Relaxed structures: Fm-3m Al(111) on I4/mmm TaNi2(110)

7 cells of Al(111) on 3 of TaNi2(110), with [12-3] along [3-3-1]; the film is strained by +4.9% and +3.2% in the plane and −3.0% along its normal. The learned potential PET-MAD placed the film on the substrate, for up to three pairs of terminations. DFT then relaxed up to 6 Å on each side of the interface, with the rest of the substrate held and the rest of the film rigid, and the same atoms of each slab alone.

The interface (Al42Ni36Ta18), relaxed in r2SCAN+rVV10:
96
Lattice="-6.65 -3.9033 0 6.65 -3.9033 0 0 0 38.4" pbc="T T F"
Ta -4.435 -3.903 7.016
Ta -0.002 -3.903 7.016
Ta 4.431 -3.903 7.016
Ni 0 -6.529 7.08
Ni -2.217 -5.184 7.081
Ni 2.216 -5.184 7.081
Ni -2.217 -2.626 7.08
Ni 2.216 -2.626 7.08
Ni -0.001 -1.281 7.081
Ni -4.446 -5.185 9.18
Ni -0.013 -5.185 9.18
Ni 4.421 -5.185 9.18
Ta -2.224 -3.903 9.203
Ta 2.209 -3.903 9.203
Ta 6.642 -3.903 9.203
Ni -4.445 -2.623 9.185
Ni -0.012 -2.623 9.185
Ni 4.421 -2.623 9.185
Ni 0 -6.506 11.407
Ni -2.217 -5.204 11.407
Ni 2.217 -5.204 11.407
Ta -4.433 -3.903 11.407
Ta 0 -3.903 11.407
Ta 4.433 -3.903 11.407
Ni -2.217 -2.602 11.407
Ni 2.217 -2.602 11.407
Ni 0 -1.301 11.407
Ni -2.191 -6.497 13.635
Ni 0.023 -5.196 13.567
Ta -2.226 -3.898 13.627
Ta 2.239 -3.897 13.645
Ni 0.016 -2.594 13.566
Ni -2.195 -1.302 13.642
Ta 0.016 -0.009 13.585
Ni -4.416 -2.6 13.678
Ni 2.232 -1.316 13.69
Ni -0.032 -6.539 15.697
Ta -0.008 -3.863 15.742
Ta 4.406 -3.887 15.844
Ni -0.028 -1.308 15.797
Ni -2.217 -5.192 15.875
Ni 2.15 -5.218 15.904
Ta -4.449 -3.92 15.893
Ni -2.273 -2.565 15.885
Ni 2.199 -2.569 16.029
Ni -0.001 -5.261 17.734
Ta -2.152 -3.863 18.027
Ni 0.109 -2.618 18.022
Ta -0.044 -0.032 17.968
Ni -2.248 -6.466 18.08
Ta 2.228 -3.997 18.077
Ni -4.486 -2.658 18.151
Ni -2.201 -1.323 18.272
Ni -4.407 -5.209 18.467
Al 0.089 -5.185 20.038
Al 4.863 -3.621 20.209
Al -0.972 -2.405 20.201
Al 2.973 -5.69 20.266
Al -2.773 -4.919 20.389
Al -5.439 -3.956 20.353
Al 1.766 -2.822 20.418
Al 1.361 -6.253 22.508
Al -1.452 -5.83 22.508
Al 3.253 -4.066 22.53
Al 0.305 -3.539 22.516
Al -2.481 -2.973 22.537
Al -0.553 -0.769 22.526
Al -4.368 -5.188 22.599
Al -0.254 -6.882 24.797
Al 1.646 -4.651 24.797
Al -1.204 -4.094 24.797
Al -4.054 -3.536 24.797
Al 3.546 -2.421 24.797
Al 0.696 -1.863 24.797
Al -2.154 -1.306 24.797
Al 2.913 -5.767 27.025
Al 0.063 -5.209 27.025
Al -2.787 -4.652 27.025
Al -5.637 -4.094 27.025
Al 4.813 -3.536 27.025
Al 1.963 -2.979 27.025
Al -0.887 -2.421 27.025
Al 1.325 -6.334 29.245
Al -1.525 -5.776 29.245
Al -4.375 -5.219 29.245
Al 3.225 -4.103 29.245
Al 0.375 -3.546 29.245
Al -2.475 -2.988 29.245
Al -0.575 -0.758 29.245
Al -0.266 -6.895 31.506
Al 1.634 -4.664 31.506
Al -1.216 -4.107 31.506
Al -4.066 -3.549 31.506
Al 3.534 -2.434 31.506
Al 0.684 -1.876 31.506
Al -2.166 -1.319 31.506

The strained slab of Fm-3m Al(111) alone (Al42), relaxed in r2SCAN+rVV10:
42
Lattice="-6.65 -3.9033 0 6.65 -3.9033 0 0 0 25.6" pbc="T T F"
Al 2.881 -5.75 7.124
Al 0.031 -5.193 7.123
Al -2.819 -4.635 7.123
Al -5.669 -4.078 7.124
Al 4.781 -3.52 7.123
Al 1.931 -2.963 7.124
Al -0.919 -2.405 7.124
Al 1.31 -6.31 9.416
Al -1.54 -5.752 9.416
Al -4.39 -5.195 9.416
Al 3.21 -4.079 9.416
Al 0.36 -3.522 9.415
Al -2.49 -2.964 9.416
Al -0.59 -0.734 9.415
Al -0.263 -6.873 11.685
Al 1.637 -4.643 11.685
Al -1.213 -4.085 11.685
Al -4.063 -3.528 11.685
Al 3.537 -2.412 11.685
Al 0.687 -1.855 11.685
Al -2.163 -1.297 11.685
Al 2.904 -5.758 13.913
Al 0.054 -5.2 13.913
Al -2.796 -4.643 13.913
Al -5.646 -4.085 13.913
Al 4.804 -3.528 13.913
Al 1.954 -2.97 13.913
Al -0.896 -2.413 13.913
Al 1.317 -6.325 16.133
Al -1.533 -5.768 16.133
Al -4.383 -5.21 16.133
Al 3.217 -4.095 16.133
Al 0.367 -3.537 16.133
Al -2.483 -2.979 16.133
Al -0.583 -0.749 16.133
Al -0.275 -6.886 18.394
Al 1.625 -4.656 18.394
Al -1.225 -4.098 18.394
Al -4.075 -3.541 18.394
Al 3.525 -2.425 18.394
Al 0.675 -1.868 18.394
Al -2.175 -1.31 18.394
